Relaxed structures: R-3m HgIn(11-20) on P-6m2 MoP(10-10)

3 cells of HgIn(11-20) on 8 of MoP(10-10), with [1-100] along [0001]; the film is strained by +0.1% and −0.4% in the plane and +0.4% along its normal. The learned potential PET-MAD placed the film on the substrate, for up to three pairs of terminations. DFT then relaxed up to 6 Å on each side of the interface, with the rest of the substrate held and the rest of the film rigid, and the same atoms of each slab alone.

The interface (21 Hg, 21 In, 40 Mo and 40 P atoms), relaxed in r2SCAN+rVV10:
122
Lattice="6.3599 0 0 0 12.9169 0 0 0 38.4" pbc="T T F"
Mo 3.179 3.227 6.619
Mo 6.359 3.227 6.619
Mo 3.179 6.456 6.619
Mo 6.359 6.456 6.619
Mo 3.179 9.686 6.619
Mo 6.359 9.686 6.619
Mo 3.179 12.915 6.619
Mo 6.359 12.915 6.619
P 1.589 1.611 7.322
P 4.769 1.611 7.322
P 1.589 4.84 7.322
P 4.769 4.84 7.322
P 1.589 8.069 7.322
P 4.769 8.069 7.322
P 1.589 11.299 7.322
P 4.769 11.299 7.322
Mo 3.179 1.614 9.227
Mo 6.359 1.614 9.227
Mo 3.179 4.843 9.227
Mo 6.359 4.843 9.227
Mo 3.179 8.072 9.227
Mo 6.359 8.072 9.227
Mo 3.179 11.301 9.227
Mo 6.359 11.301 9.227
P 1.587 0.001 10.152
P 4.767 0.001 10.152
P 1.587 3.23 10.152
P 4.767 3.23 10.152
P 1.587 6.459 10.152
P 4.767 6.459 10.152
P 1.587 9.688 10.152
P 4.767 9.688 10.152
Mo 0 0 12.018
Mo 3.18 0 12.018
Mo 0 3.229 12.018
Mo 3.18 3.229 12.018
Mo 0 6.458 12.018
Mo 3.18 6.458 12.018
Mo 0 9.688 12.018
Mo 3.18 9.688 12.018
P 1.59 1.615 12.951
P 4.77 1.615 12.951
P 1.59 4.844 12.951
P 4.77 4.844 12.951
P 1.59 8.073 12.951
P 4.77 8.073 12.951
P 1.59 11.302 12.951
P 4.77 11.302 12.951
Mo 3.178 1.622 14.811
Mo 6.358 1.612 14.814
Mo 3.177 4.845 14.813
Mo 6.359 4.853 14.815
Mo 3.178 8.075 14.814
Mo 6.358 8.065 14.814
Mo 3.178 11.3 14.816
Mo 6.358 11.308 14.812
P 1.587 0.004 15.74
P 4.768 0.003 15.742
P 1.583 3.233 15.733
P 4.773 3.235 15.732
P 1.578 9.686 15.738
P 4.775 9.684 15.739
P 1.594 6.462 15.754
P 4.761 6.46 15.752
Mo 3.176 3.239 17.546
Mo 0 0.022 17.578
Mo 3.17 0.005 17.568
Mo 6.359 3.235 17.574
Mo 3.179 6.463 17.591
Mo 6.356 6.459 17.576
Mo 0 9.679 17.582
Mo 3.172 9.679 17.555
P 1.602 1.634 18.614
P 4.753 1.623 18.594
P 1.577 4.845 18.612
P 4.764 4.814 18.628
P 1.576 8.076 18.618
P 4.757 8.088 18.65
P 1.592 11.301 18.603
P 4.765 11.304 18.568
In 5.559 6.426 20.632
In 3.242 10.507 20.608
Hg 6.102 12.534 20.665
In 4.516 2.722 20.977
Hg 2.383 4.966 21.107
In 1.422 1.976 21.252
Hg 1.563 8.155 21.297
Hg 5.223 9.116 22.35
Hg 3.536 0.179 22.409
Hg 6.309 4.187 22.781
In 1.091 11.137 22.802
In 3.493 6.719 23.051
Hg 5.811 0.079 24.405
In 1.61 2.035 24.446
Hg 3.674 4.096 24.436
Hg 1.721 8.664 24.462
In 3.865 10.743 24.527
In 6.146 6.496 24.581
In 4.787 2.075 26.327
Hg 0.547 4.228 26.327
In 2.667 6.381 26.327
Hg 4.787 8.534 26.327
In 0.547 10.686 26.327
Hg 2.667 12.839 26.327
In 1.596 2.068 28.087
Hg 3.713 4.223 28.094
In 5.836 6.373 28.087
Hg 1.593 8.529 28.094
In 3.716 10.679 28.087
Hg 5.833 12.834 28.094
In 4.781 2.076 29.877
Hg 0.541 4.228 29.916
In 2.661 6.382 29.877
Hg 4.781 8.534 29.916
In 0.541 10.688 29.877
Hg 2.661 12.84 29.916
In 1.593 2.074 31.629
In 5.833 6.38 31.629
In 3.713 10.685 31.629
Hg 3.715 4.225 31.797
Hg 1.595 8.53 31.797
Hg 5.835 12.836 31.797

The strained slab of R-3m HgIn(11-20) alone (21 Hg and 21 In atoms), relaxed in r2SCAN+rVV10:
42
Lattice="6.3599 0 0 0 12.9169 0 0 0 24" pbc="T T F"
Hg 3.805 4.295 6.51
Hg 1.687 8.598 6.511
Hg 5.934 12.893 6.508
In 1.688 2.136 6.702
In 5.933 6.44 6.703
In 3.804 10.751 6.702
In 4.862 2.129 8.448
Hg 0.622 4.279 8.41
Hg 4.86 8.587 8.399
Hg 2.74 12.894 8.408
In 2.739 6.436 8.463
In 0.62 10.74 8.467
In 1.696 2.132 10.243
Hg 3.81 4.284 10.233
In 5.929 6.437 10.24
Hg 1.689 8.592 10.237
In 3.816 10.742 10.237
Hg 5.928 12.903 10.233
In 4.874 2.134 12.021
Hg 0.634 4.287 12.021
In 2.754 6.439 12.021
Hg 4.874 8.592 12.021
In 0.634 10.745 12.021
Hg 2.754 12.898 12.021
In 1.683 2.126 13.781
Hg 3.799 4.282 13.789
In 5.923 6.432 13.781
Hg 1.679 8.587 13.789
In 3.803 10.737 13.781
Hg 5.919 12.893 13.789
In 4.867 2.135 15.571
Hg 0.628 4.287 15.611
In 2.748 6.441 15.571
Hg 4.868 8.592 15.611
In 0.627 10.746 15.571
Hg 2.748 12.898 15.611
In 1.68 2.133 17.324
In 5.92 6.438 17.324
In 3.8 10.744 17.324
Hg 3.801 4.283 17.491
Hg 1.681 8.589 17.491
Hg 5.921 12.894 17.491
